Relaxed surfaces of InHgNi6 (P-6m2)

Miller indices refer to the conventional cell with roughly a = 5.3 Å, c = 4.2 Å. A slab's termination, or an adsorbate's site, needn't be the most stable one. Unless it was free, the lattice is the bulk crystal's, which may come from another functional.

A (10-10) slab with H added as an adsorbate (HHg4In4Ni24, net moment 8.5 μB), relaxed in RPBE with the first 16 atoms held:
33
Lattice="4.2889 5.4205 0 -4.2889 5.4205 0 0 0 22.1639" pbc="T T F"
Hg -2.144 2.71 5.764
Hg 2.144 2.71 5.764
Ni -2.144 5.421 6.211
Ni 2.144 5.421 6.211
Ni 0 1.258 6.743
Ni 0 4.163 6.743
Ni 0 6.678 6.743
Ni 0 9.583 6.743
Ni -2.144 4.158 8.214
Ni 2.144 4.158 8.214
Ni -2.144 6.683 8.214
Ni 2.144 6.683 8.214
Ni 0 0 8.939
Ni 0 5.421 8.939
In 0 2.71 9.05
In 0 8.131 9.05
Hg -2.145 5.432 10.617
Hg 2.144 5.416 10.616
Ni -2.146 2.713 10.714
Ni 2.142 2.714 10.721
Ni -0.004 1.401 11.39
Ni -0.004 4.026 11.389
Ni 0.003 6.829 11.388
Ni 0.003 9.438 11.387
Ni -2.165 3.964 12.902
Ni 2.121 3.988 12.94
Ni -2.168 6.862 12.94
Ni 2.124 6.884 12.902
Ni -0.056 2.714 13.407
Ni -0.005 8.135 13.443
In -0.013 5.422 13.794
In 4.276 5.427 13.794
H -1.664 8.135 13.93

A (10-10) slab with H added as an adsorbate (HHg4In4Ni24, net moment 8.6 μB), relaxed in RPBE with the first 16 atoms held:
33
Lattice="4.2889 5.4205 0 -4.2889 5.4205 0 0 0 22.1639" pbc="T T F"
Hg -2.144 2.71 5.764
Hg 2.144 2.71 5.764
Ni -2.144 5.421 6.211
Ni 2.144 5.421 6.211
Ni 0 1.258 6.743
Ni 0 4.163 6.743
Ni 0 6.678 6.743
Ni 0 9.583 6.743
Ni -2.144 4.158 8.214
Ni 2.144 4.158 8.214
Ni -2.144 6.683 8.214
Ni 2.144 6.683 8.214
Ni 0 0 8.939
Ni 0 5.421 8.939
In 0 2.71 9.05
In 0 8.131 9.05
Hg -2.144 5.427 10.615
Hg 2.144 5.415 10.615
Ni -2.144 2.71 10.714
Ni 2.144 2.71 10.718
Ni -0.006 1.405 11.391
Ni -0.006 4.016 11.391
Ni 0.006 6.825 11.391
Ni 0.006 9.436 11.391
Ni -2.144 3.953 12.906
Ni 2.144 3.999 12.932
Ni -2.144 6.842 12.932
Ni 2.144 6.888 12.906
Ni 0.005 2.71 13.434
Ni -0.005 8.131 13.434
In 0 0 13.795
In 0 5.421 13.795
H 2.144 2.71 13.948

A (10-10) slab with H added as an adsorbate (HHg4In4Ni24, net moment 8.6 μB), relaxed in RPBE with the first 16 atoms held:
33
Lattice="4.2889 5.4205 0 -4.2889 5.4205 0 0 0 22.1639" pbc="T T F"
In 0 0 5.833
In 0 5.421 5.833
Ni 0 2.71 6.181
Ni 0 8.131 6.181
Ni -2.144 3.964 6.73
Ni 2.144 3.964 6.73
Ni -2.144 6.877 6.73
Ni 2.144 6.877 6.73
Ni 0 1.451 8.212
Ni 0 3.97 8.212
Ni 0 6.871 8.212
Ni 0 9.39 8.212
Ni -2.144 2.71 8.943
Ni 2.144 2.71 8.943
Hg -2.144 5.421 9.05
Hg 2.144 5.421 9.05
In 0.003 2.705 10.603
In 0.003 8.136 10.603
Ni -4.287 5.421 10.74
Ni 0.003 5.421 10.737
Ni -2.137 4.097 11.398
Ni 2.147 4.087 11.396
Ni -2.137 6.744 11.398
Ni 2.147 6.754 11.396
Ni -0.014 1.279 12.931
Ni -0.009 4.157 12.898
Ni -0.009 6.684 12.898
Ni -0.014 9.562 12.931
Ni -2.131 5.421 13.403
Ni 2.092 5.421 13.368
Hg 2.145 2.72 13.898
H -3.765 5.421 13.904
Hg 2.145 8.121 13.898

A (10-10) slab with OH added as an adsorbate (HHg4In4Ni24O, net moment 9.6 μB), relaxed in RPBE with the first 16 atoms held:
34
Lattice="4.2889 5.4205 0 -4.2889 5.4205 0 0 0 22.1639" pbc="T T F"
Hg -2.144 2.71 5.764
Hg 2.144 2.71 5.764
Ni -2.144 5.421 6.211
Ni 2.144 5.421 6.211
Ni 0 1.258 6.743
Ni 0 4.163 6.743
Ni 0 6.678 6.743
Ni 0 9.583 6.743
Ni -2.144 4.158 8.214
Ni 2.144 4.158 8.214
Ni -2.144 6.683 8.214
Ni 2.144 6.683 8.214
Ni 0 0 8.939
Ni 0 5.421 8.939
In 0 2.71 9.05
In 0 8.131 9.05
Hg -2.153 5.436 10.609
Hg 2.153 5.436 10.609
Ni -2.139 2.718 10.703
Ni 2.138 2.722 10.702
Ni -0.002 6.812 11.4
Ni 0.002 9.441 11.378
Ni -0.001 1.484 11.481
Ni -0.001 4.013 11.478
Ni -2.167 3.947 12.861
Ni 2.157 3.957 12.866
Ni -2.147 6.872 12.909
Ni 2.135 6.858 12.919
Ni -0.006 8.129 13.391
Ni -0.002 2.687 13.604
In -0.002 10.811 13.802
In -0.001 5.488 13.885
O -0.081 3.712 15.286
H -0.97 3.607 15.672

A (10-10) slab with OH added as an adsorbate (HHg4In4Ni24O, net moment 9.2 μB), relaxed in RPBE with the first 16 atoms held:
34
Lattice="4.2889 5.4205 0 -4.2889 5.4205 0 0 0 22.1639" pbc="T T F"
Hg -2.144 2.71 5.764
Hg 2.144 2.71 5.764
Ni -2.144 5.421 6.211
Ni 2.144 5.421 6.211
Ni 0 1.258 6.743
Ni 0 4.163 6.743
Ni 0 6.678 6.743
Ni 0 9.583 6.743
Ni -2.144 4.158 8.214
Ni 2.144 4.158 8.214
Ni -2.144 6.683 8.214
Ni 2.144 6.683 8.214
Ni 0 0 8.939
Ni 0 5.421 8.939
In 0 2.71 9.05
In 0 8.131 9.05
Hg -2.139 5.398 10.59
Hg 2.15 5.39 10.646
Ni -2.141 8.127 10.731
Ni 2.138 8.115 10.704
Ni -0.003 1.391 11.362
Ni 0.015 4.011 11.396
Ni 0.001 6.843 11.42
Ni 0.001 9.396 11.451
Ni -2.163 6.803 12.847
Ni -2.182 3.965 12.901
Ni 2.104 6.892 12.905
Ni 2.105 3.889 13.047
Ni -0.071 2.693 13.382
Ni -0.011 8.042 13.561
In 0.031 0.076 13.772
In -0.036 5.377 13.79
O -1.259 8.884 14.818
H -1.81 8.236 15.292
